Relaxed crystal structures

Sr3TiN3H (Cmcm), relaxed in r2SCAN+rVV10:
{"group": "Cmcm", "cell": {"a": 10.202, "b": 12.256, "c": 4.304}, "sites": [["Ti", "4c", 0, 0.0881, 0.25], ["N", "4c", 0, 0.9269, 0.25], ["N", "8g", 0.1552, 0.1809, 0.25], ["Sr", "4c", 0, 0.7215, 0.25], ["Sr", "8g", 0.2525, 0.8757, 0.25], ["H", "4c", 0, 0.4107, 0.25]]}

Sr2MgN2 (I4/m), relaxed in r2SCAN+rVV10:
{"group": "I4/m", "cell": {"a": 14.641, "c": 3.665}, "sites": [["Sr", "8h", 0.2077, 0.6607, 0], ["Sr", "8h", 0.1923, 0.0332, 0], ["Mg", "8h", 0.4626, 0.8772, 0], ["N", "8h", 0.349, 0.9664, 0], ["N", "8h", 0.3672, 0.7329, 0]]}

SrCuN (P4/mmm), relaxed in r2SCAN+rVV10:
{"group": "P4/mmm", "cell": {"a": 3.792, "c": 3.642}, "sites": [["Sr", "1c", 0.5, 0.5, 0], ["Cu", "1b", 0, 0, 0.5], ["N", "1a", 0, 0, 0]]}

Sr2B2N3I (P21), relaxed in r2SCAN+rVV10:
{"group": "P2_1", "cell": {"a": 9.58, "b": 4.387, "c": 8.729, "beta": 113.76}, "sites": [["Sr", "2a", 0.3504, 0.814, 0.8497], ["Sr", "2a", 0.3367, 0.7827, 0.2433], ["B", "2a", 0.0527, 0.8072, -0.0198], ["B", "2a", 0.2097, 0.2879, 0.0061], ["N", "2a", 0.0773, 0.4753, 0.011], ["N", "2a", 0.1747, 0.9703, -0.0317], ["N", "2a", 0.3682, 0.3776, 0.0593], ["I", "2a", 0.2805, 0.3059, 0.5189]]}

Sr3B3N4SCl (Cmc21), relaxed in r2SCAN+rVV10:
{"group": "Cmc2_1", "cell": {"a": 4.094, "b": 46.644, "c": 4.4}, "sites": [["N", "4a", 0, 0.0125, 0.4131], ["B", "4a", 0, 0.0142, 0.7446], ["B", "4a", 0, 0.0394, 0.2475], ["N", "4a", 0, 0.0414, 0.9127], ["N", "4a", 0, 0.0654, 0.4092], ["B", "4a", 0, 0.069, 0.7294], ["N", "4a", 0, 0.099, 0.833], ["Sr", "4a", 0, 0.5873, 0.2133], ["Sr", "4a", 0, 0.1465, 0.7813], ["Cl", "4a", 0, 0.6557, 0.2802], ["S", "4a", 0, 0.2167, 0.7724], ["Sr", "4a", 0, 0.7193, 0.2731]]}

Sr8B7O2N11S4 (C2), relaxed in r2SCAN+rVV10:
{"group": "C2", "cell": {"a": 58.668, "b": 4.393, "c": 4.134, "beta": 96.46}, "sites": [["B", "2a", 0, 0.167, 0], ["N", "2a", 0, 0.8343, 0], ["N", "4c", 0.0193, 0.3343, 0.1572], ["B", "4c", 0.0198, 0.6663, 0.1501], ["B", "4c", 0.039, 0.1699, 0.3148], ["N", "4c", 0.0402, 0.8346, 0.2871], ["N", "4c", 0.0585, 0.3305, 0.4555], ["B", "4c", 0.0604, 0.6494, 0.4221], ["O", "4c", 0.0821, 0.7755, 0.4955], ["Sr", "4c", 0.0792, 0.1297, -0.0292], ["Sr", "4c", 0.1233, 0.6736, 0.5694], ["N", "4c", 0.1239, 0.319, 0.1283], ["N", "4c", 0.1251, 0.1071, -0.0682], ["Sr", "4c", 0.1721, 0.1898, 0.1267], ["S", "4c", 0.1736, 0.69, 0.628], ["Sr", "4c", 0.2245, 0.6898, 0.7093], ["S", "4c", 0.2239, 0.1898, 0.2082]]}

Sr9B8O7N12 (Pm), relaxed in r2SCAN+rVV10:
{"group": "Pm", "cell": {"a": 25.2, "b": 5.088, "c": 3.834, "beta": 89.82}, "sites": [["N", "2c", 0, 0.2485, 0], ["B", "1a", 0.0293, 0, 0.0339], ["B", "1b", 0.0266, 0.5, 0.0448], ["N", "1a", 0.0842, 0, 0.1497], ["N", "1b", 0.0831, 0.5, 0.1544], ["B", "2c", 0.1097, 0.2512, 0.2172], ["N", "2c", 0.1635, 0.2499, 0.3554], ["B", "1a", 0.1897, 0, 0.4203], ["B", "1b", 0.189, 0.5, 0.4272], ["N", "1a", 0.2445, 0, 0.5475], ["N", "1b", 0.2423, 0.5, 0.5664], ["B", "2c", 0.2709, 0.255, 0.6166], ["O", "2c", 0.3235, 0.2563, 0.6952], ["Sr", "1a", 0.3506, 0, 0.1831], ["O", "1a", 0.4302, 0, 0.7064], ["Sr", "1b", 0.4079, 0.5, 0.6955], ["Sr", "1a", 0.4939, 0, 0.213], ["N", "1b", 0.4739, 0.5, 0.1658], ["N", "1b", 0.5096, 0.5, 0.3893], ["O", "1a", 0.5791, 0, 0.8672], ["Sr", "1b", 0.5796, 0.5, 0.8479], ["Sr", "1a", 0.6448, 0, 0.3621], ["O", "1b", 0.6511, 0.5, 0.3634], ["O", "1a", 0.717, 0, -0.1375], ["Sr", "1b", 0.7204, 0.5, -0.1362], ["Sr", "1a", 0.7853, 0, 0.3682], ["O", "1b", 0.7969, 0.5, 0.3597], ["N", "1a", 0.8514, 0, 0.8338], ["N", "1a", 0.8818, 0, 0.0899], ["Sr", "1b", 0.8678, 0.5, -0.0818], ["Sr", "1a", 0.9561, 0, 0.5207]]}

Sr9B8O2N12S5 (C2), relaxed in r2SCAN+rVV10:
{"group": "C2", "cell": {"a": 66.497, "b": 4.381, "c": 4.143, "beta": 91}, "sites": [["B", "4c", 0.2417, 0.167, 0.9331], ["N", "4c", 0.2414, 0.8344, 0.9315], ["N", "4c", 0.2248, 0.3343, 0.7969], ["B", "4c", 0.2243, 0.6665, 0.8031], ["B", "4c", 0.2077, 0.1701, 0.6606], ["N", "4c", 0.2065, 0.8346, 0.69], ["N", "4c", 0.1906, 0.3304, 0.5418], ["B", "4c", 0.1889, 0.6496, 0.5783], ["O", "4c", 0.1698, 0.7753, 0.532], ["Sr", "4c", 0.1724, 0.131, 0.0553], ["Sr", "4c", 0.1337, 0.675, 0.5153], ["N", "4c", 0.1332, 0.3205, 0.957], ["N", "4c", 0.1321, 0.1087, 0.1555], ["Sr", "4c", 0.0909, 0.1912, 0.0243], ["S", "4c", 0.0896, 0.6914, 0.5249], ["Sr", "4c", 0.045, 0.6912, 0.5126], ["S", "4c", 0.0454, 0.1912, 0.0128], ["Sr", "2a", 0, 0.1912, 0], ["S", "2b", 0, 0.6912, 0.5]]}

Sr2PN3 (Cmce), relaxed in r2SCAN+rVV10:
{"group": "Cmce", "cell": {"a": 5.344, "b": 10.794, "c": 11.892}, "sites": [["Sr", "8f", 0, 0.9434, 0.1425], ["Sr", "8f", 0, 0.639, 0.0755], ["P", "8f", 0, 0.7572, 0.3319], ["N", "8e", 0.25, 0.7188, 0.25], ["N", "8f", 0, 0.9056, 0.359], ["N", "8f", 0, 0.6646, 0.4396]]}

Sr2MgN2 (P21/m), relaxed in r2SCAN+rVV10:
{"group": "P2_1/m", "cell": {"a": 8.823, "b": 3.79, "c": 5.776, "beta": 98.95}, "sites": [["Mg", "2e", 0.8857, 0.25, 0.9396], ["N", "2e", 0.0856, 0.25, 0.2116], ["N", "2e", 0.6815, 0.25, 0.1029], ["Sr", "2e", 0.1575, 0.25, 0.6541], ["Sr", "2e", 0.4006, 0.25, 0.1736]]}
